Relaxed point defects in Mg2ZnTe3 (Pnnm)

Each is one defect in a periodic cell, named by the atoms that it adds and removes. Nearby atoms may have rearranged, and its site needn't be the most stable one. Unless it was free, the lattice is the bulk crystal's, which may come from another functional.

Li in place of one Mg atom (LiMg31Te48Zn16, charge +1), loosely relaxed in r2SCAN+rVV10:
96
Lattice="0 7.3403 -8.9426 0 7.3403 8.9426 23.3705 0 0" pbc="T T T"
Te 2.353 8.747 -7.173
Mg 5.194 8.378 -6.809
Mg 18.147 6.066 -6.687
Te 18.231 8.843 -6.689
Te 5.18 5.631 -6.607
Mg 1.277 8.367 -4.584
Te 6.506 9.439 -4.583
Te 9.126 5.945 -4.464
Zn 14.29 6.053 -4.462
Zn 9.055 8.593 -4.509
Te 14.299 8.699 -4.455
Te 21.93 8.926 -4.486
Mg 16.876 9.756 -4.456
Mg 6.598 4.85 -4.385
Te 16.785 5.177 -4.448
Mg 21.91 6.104 -4.414
Te 1.33 5.588 -4.345
Zn 2.932 12.113 -2.786
Te 2.591 9.571 -2.413
Zn 2.731 4.727 -2.306
Mg 5.223 8.556 -2.304
Te 10.215 9.441 -2.266
Te 2.587 2.139 -2.206
Te 10.254 2.088 -2.249
Mg 13.05 2.375 -2.229
Zn 20.668 2.444 -2.18
Mg 10.371 4.909 -2.227
Te 20.685 5.1 -2.181
Te 13.139 5.191 -2.218
Te 5.117 5.783 -2.228
Mg 18.106 6.133 -2.21
Te 18.3 8.909 -2.228
Mg 13.023 9.713 -2.231
Zn 20.792 9.795 -2.228
Mg 10.345 12.259 -2.225
Te 13.12 12.533 -2.213
Te 20.92 12.457 -2.054
Li 0.991 2.905 -0.14
Te 1.389 5.753 -0.103
Mg 1.285 8.647 -0.12
Te 6.588 9.411 -0.066
Zn 9.097 1.237 -0.019
Te 14.302 1.359 0.006
Te 21.937 1.748 0.001
Te 6.577 2.099 -0.01
Mg 16.886 2.396 0.007
Mg 6.503 4.877 -0.018
Te 16.785 5.18 0.025
Te 9.077 5.908 0.004
Zn 14.29 6.043 0.025
Zn 9.11 8.556 -0.019
Te 14.302 8.694 -0.002
Te 21.921 8.912 0.023
Mg 16.886 9.742 0.009
Mg 6.504 12.165 0.049
Te 16.792 12.513 0.021
Te 9.048 13.267 -0.001
Zn 14.298 13.395 0.011
Mg 21.902 6.111 0.068
Mg 22.156 13.694 0.173
Te 1.692 13.666 0.425
Te 2.596 9.575 2.128
Te 10.253 2.086 2.216
Mg 13.051 2.368 2.245
Zn 20.689 2.418 2.212
Mg 10.38 4.9 2.226
Zn 2.589 5.684 2.164
Te 5.138 5.8 2.242
Mg 5.242 8.627 2.208
Te 18.281 8.88 2.244
Te 10.244 9.435 2.216
Mg 13.042 9.716 2.229
Mg 10.353 12.259 2.223
Te 20.777 12.45 2.232
Te 13.13 12.534 2.243
Te 20.701 5.08 2.316
Te 13.154 5.186 2.273
Mg 18.109 6.104 2.268
Zn 20.755 9.801 2.263
Zn 2.639 12.22 2.413
Te 1.341 5.812 4.406
Mg 6.545 4.874 4.485
Te 16.818 5.19 4.535
Te 9.102 5.911 4.455
Zn 14.314 6.061 4.516
Mg 21.865 6.174 4.539
Zn 9.115 8.557 4.458
Mg 1.308 8.729 4.453
Te 14.293 8.705 4.47
Te 21.909 8.967 4.506
Te 6.611 9.426 4.463
Mg 16.878 9.74 4.48
Te 5.184 5.809 6.724
Mg 5.193 8.622 6.685
Te 18.236 8.822 6.71
Mg 18.244 6.038 6.774

Li in place of one Mg atom (LiMg31Te48Zn16, atomic moments summing to 0.6 μB), relaxed in r2SCAN+rVV10:
96
Lattice="0 7.3403 -8.9426 0 7.3403 8.9426 23.3705 0 0" pbc="T T T"
Te 5.116 5.832 -6.697
Mg 18.174 6.041 -6.713
Mg 5.19 8.625 -6.719
Te 18.254 8.821 -6.71
Mg 6.471 4.929 -4.452
Te 16.789 5.158 -4.476
Te 9.064 5.947 -4.469
Zn 14.297 6.052 -4.473
Mg 22.012 6.071 -4.473
Mg 1.345 8.646 -4.498
Zn 9.073 8.596 -4.467
Te 14.304 8.703 -4.465
Te 21.927 8.891 -4.496
Te 6.584 9.495 -4.478
Mg 16.898 9.717 -4.468
Te 1.435 5.802 -4.448
Zn 2.639 4.841 -2.279
Zn 2.63 12.315 -2.273
Te 10.257 2.106 -2.241
Te 2.592 2.207 -2.193
Mg 13.045 2.384 -2.243
Zn 20.743 2.355 -2.194
Mg 10.331 4.925 -2.235
Te 20.755 5.027 -2.243
Te 13.121 5.205 -2.237
Te 5.082 5.84 -2.229
Mg 18.167 6.055 -2.242
Mg 5.199 8.628 -2.242
Te 18.293 8.836 -2.239
Te 10.25 9.45 -2.233
Te 2.59 9.645 -2.226
Mg 13.039 9.727 -2.233
Zn 20.787 9.732 -2.25
Mg 10.328 12.269 -2.236
Te 20.779 12.388 -2.223
Te 13.12 12.548 -2.239
Zn 9.084 1.27 0
Te 14.301 1.366 -0.002
Te 21.99 1.584 -0.005
Te 6.596 2.165 0.001
Mg 16.895 2.379 -0.006
Li 1.088 2.71 -0.007
Mg 6.467 4.943 0.003
Te 16.793 5.162 -0.006
Te 1.442 5.721 0.002
Te 9.065 5.95 -0.001
Zn 14.302 6.054 -0.003
Mg 22.005 6.06 -0.006
Mg 1.347 8.568 -0.004
Zn 9.077 8.599 0.002
Te 14.313 8.705 -0.002
Te 21.947 8.877 -0.006
Te 6.579 9.489 0.003
Mg 16.907 9.72 -0.008
Mg 6.475 12.27 0.002
Te 16.791 12.499 -0.005
Te 1.445 13.055 -0.001
Te 9.067 13.297 -0.001
Zn 14.3 13.396 -0.003
Mg 22.029 13.484 -0.004
Te 10.257 2.105 2.242
Te 2.589 2.196 2.181
Mg 13.045 2.385 2.239
Zn 20.74 2.365 2.178
Mg 10.333 4.923 2.232
Te 20.752 5.032 2.233
Te 13.123 5.205 2.232
Te 5.076 5.834 2.233
Mg 18.163 6.057 2.232
Mg 5.193 8.625 2.244
Te 18.291 8.839 2.225
Te 10.252 9.45 2.235
Te 2.585 9.649 2.219
Mg 13.04 9.728 2.229
Zn 20.787 9.727 2.24
Mg 10.328 12.27 2.234
Te 20.782 12.387 2.215
Te 13.12 12.548 2.232
Zn 2.635 4.823 2.284
Zn 2.627 12.32 2.275
Te 1.436 5.797 4.449
Mg 6.471 4.933 4.456
Te 16.79 5.157 4.467
Te 9.066 5.945 4.466
Zn 14.3 6.052 4.469
Mg 22.014 6.066 4.465
Mg 1.348 8.642 4.493
Zn 9.077 8.593 4.468
Te 14.305 8.702 4.461
Te 21.928 8.885 4.483
Te 6.585 9.491 4.477
Mg 16.898 9.719 4.456
Te 5.116 5.833 6.702
Mg 18.171 6.042 6.703
Mg 5.188 8.626 6.719
Te 18.254 8.821 6.696

Li in place of one Mg atom (LiMg63Te96Zn32, charge -1), relaxed in r2SCAN+rVV10:
192
Lattice="0 14.6806 -8.9426 0 14.6806 8.9426 23.3705 0 0" pbc="T T T"
Zn 2.572 12.275 -6.754
Te 2.594 16.943 -6.762
Zn 20.793 17.073 -6.763
Mg 10.313 12.274 -6.708
Te 20.755 12.412 -6.723
Te 13.098 12.575 -6.708
Te 5.08 13.179 -6.704
Mg 18.164 13.417 -6.711
Mg 5.159 15.974 -6.708
Te 18.276 16.195 -6.701
Te 10.263 16.789 -6.71
Mg 13.043 17.091 -6.708
Mg 1.369 8.593 -4.47
Zn 9.083 8.602 -4.471
Te 14.312 8.733 -4.471
Te 21.951 8.904 -4.472
Te 6.598 9.506 -4.471
Mg 16.913 9.745 -4.472
Mg 6.451 12.289 -4.48
Te 16.771 12.524 -4.475
Te 1.426 13.127 -4.485
Te 9.057 13.295 -4.47
Zn 14.278 13.422 -4.473
Mg 22.019 13.436 -4.483
Zn 9.077 15.946 -4.474
Mg 1.391 15.96 -4.52
Te 14.307 16.072 -4.47
Te 21.957 16.252 -4.489
Te 6.595 16.842 -4.479
Mg 16.909 17.081 -4.471
Mg 6.451 19.619 -4.477
Te 16.769 19.865 -4.472
Te 1.419 20.461 -4.47
Te 9.055 20.634 -4.469
Zn 14.277 20.762 -4.473
Mg 22.009 20.76 -4.477
Zn 2.581 12.284 -2.25
Zn 20.793 17.082 -2.253
Zn 2.587 4.865 -2.236
Mg 10.311 4.927 -2.233
Te 20.743 5.061 -2.234
Te 13.096 5.234 -2.235
Te 5.076 5.835 -2.235
Mg 18.159 6.073 -2.234
Mg 5.215 8.607 -2.237
Te 18.287 8.856 -2.236
Te 10.265 9.45 -2.234
Te 2.625 9.634 -2.236
Mg 13.047 9.753 -2.235
Zn 20.788 9.756 -2.234
Mg 10.316 12.271 -2.237
Te 20.75 12.406 -2.241
Te 13.101 12.574 -2.237
Te 5.085 13.177 -2.235
Mg 18.154 13.411 -2.239
Mg 5.215 15.959 -2.241
Te 18.288 16.19 -2.235
Te 10.265 16.79 -2.237
Te 2.618 16.958 -2.238
Mg 13.046 17.092 -2.234
Zn 2.582 19.605 -2.236
Mg 10.315 19.609 -2.236
Te 20.743 19.736 -2.237
Te 13.1 19.914 -2.236
Te 5.082 20.508 -2.236
Mg 18.153 20.754 -2.237
Mg 5.217 23.288 -2.235
Te 18.29 23.535 -2.236
Te 10.265 24.132 -2.235
Te 2.631 24.295 -2.24
Mg 13.047 24.435 -2.236
Zn 20.788 24.448 -2.234
Li 1.362 1.237 0.002
Zn 9.06 1.267 0.001
Te 14.31 1.393 0
Te 21.997 1.599 -0.002
Te 6.585 2.161 0.001
Mg 16.916 2.398 -0.001
Mg 6.443 4.937 0.002
Te 16.768 5.183 0
Te 1.445 5.794 0.004
Te 9.05 5.952 0.002
Zn 14.277 6.08 0
Mg 22.038 6.063 0
Mg 1.374 8.595 0.002
Zn 9.083 8.6 0.001
Te 14.312 8.731 0
Te 21.955 8.899 0
Te 6.596 9.505 0.001
Mg 16.912 9.743 0
Mg 6.455 12.285 0.001
Te 16.77 12.523 0
Te 1.422 13.121 0.002
Te 9.06 13.293 0
Zn 14.277 13.422 0
Mg 22.012 13.425 0
Mg 1.368 15.941 0.002
Zn 9.087 15.944 0.001
Te 14.314 16.072 0
Te 21.95 16.244 -0.001
Te 6.598 16.841 0.001
Mg 16.916 17.081 -0.001
Mg 6.455 19.621 0.001
Te 16.769 19.864 0
Te 1.419 20.465 0.002
Te 9.056 20.635 0.001
Zn 14.276 20.761 0
Mg 22.008 20.76 -0.001
Mg 1.369 23.292 0.002
Zn 9.081 23.286 0.001
Te 14.313 23.412 0
Te 21.95 23.576 0
Te 6.595 24.188 0.001
Mg 16.914 24.425 -0.001
Mg 6.444 26.977 0.001
Te 16.771 27.204 -0.001
Te 1.427 27.816 0.001
Te 9.054 27.977 0.001
Zn 14.28 28.105 0
Mg 22.052 28.171 -0.002
Zn 2.587 4.864 2.245
Mg 10.311 4.927 2.236
Te 20.743 5.059 2.233
Te 13.097 5.234 2.236
Te 5.076 5.834 2.239
Mg 18.159 6.072 2.233
Mg 5.215 8.607 2.238
Te 18.287 8.856 2.235
Te 10.265 9.45 2.236
Te 2.626 9.636 2.24
Mg 13.047 9.753 2.235
Zn 20.788 9.756 2.233
Mg 10.316 12.271 2.238
Te 20.75 12.406 2.24
Te 13.102 12.574 2.236
Te 5.085 13.177 2.238
Mg 18.154 13.411 2.238
Mg 5.215 15.959 2.245
Te 18.288 16.191 2.234
Te 10.264 16.789 2.239
Te 2.618 16.958 2.241
Mg 13.045 17.092 2.235
Zn 20.792 17.085 2.249
Zn 2.582 19.605 2.239
Mg 10.315 19.609 2.237
Te 20.744 19.74 2.236
Te 13.1 19.914 2.236
Te 5.082 20.507 2.237
Mg 18.153 20.755 2.237
Mg 5.218 23.287 2.236
Te 18.29 23.536 2.236
Te 10.265 24.132 2.236
Te 2.633 24.295 2.243
Mg 13.047 24.436 2.236
Zn 20.789 24.449 2.233
Zn 2.581 12.286 2.255
Mg 1.368 8.593 4.472
Zn 9.084 8.603 4.472
Te 14.312 8.732 4.471
Te 21.951 8.904 4.472
Te 6.598 9.505 4.472
Mg 16.913 9.745 4.471
Mg 6.451 12.288 4.483
Te 16.771 12.524 4.475
Te 1.425 13.129 4.488
Te 9.057 13.295 4.471
Zn 14.278 13.422 4.473
Mg 22.019 13.437 4.482
Zn 9.075 15.946 4.476
Mg 1.389 15.962 4.524
Te 14.306 16.072 4.47
Te 21.955 16.252 4.485
Te 6.594 16.84 4.483
Mg 16.908 17.082 4.469
Mg 6.451 19.618 4.48
Te 16.768 19.866 4.472
Te 1.421 20.461 4.475
Te 9.054 20.634 4.471
Zn 14.276 20.763 4.473
Mg 22.011 20.76 4.476
Mg 10.313 12.274 6.71
Te 20.754 12.412 6.72
Te 13.098 12.575 6.708
Te 5.08 13.179 6.706
Mg 18.164 13.418 6.71
Mg 5.158 15.973 6.713
Te 18.276 16.196 6.7
Te 10.263 16.789 6.712
Mg 13.043 17.092 6.709
Zn 2.572 12.274 6.756
Te 2.593 16.944 6.766
Zn 20.793 17.074 6.759
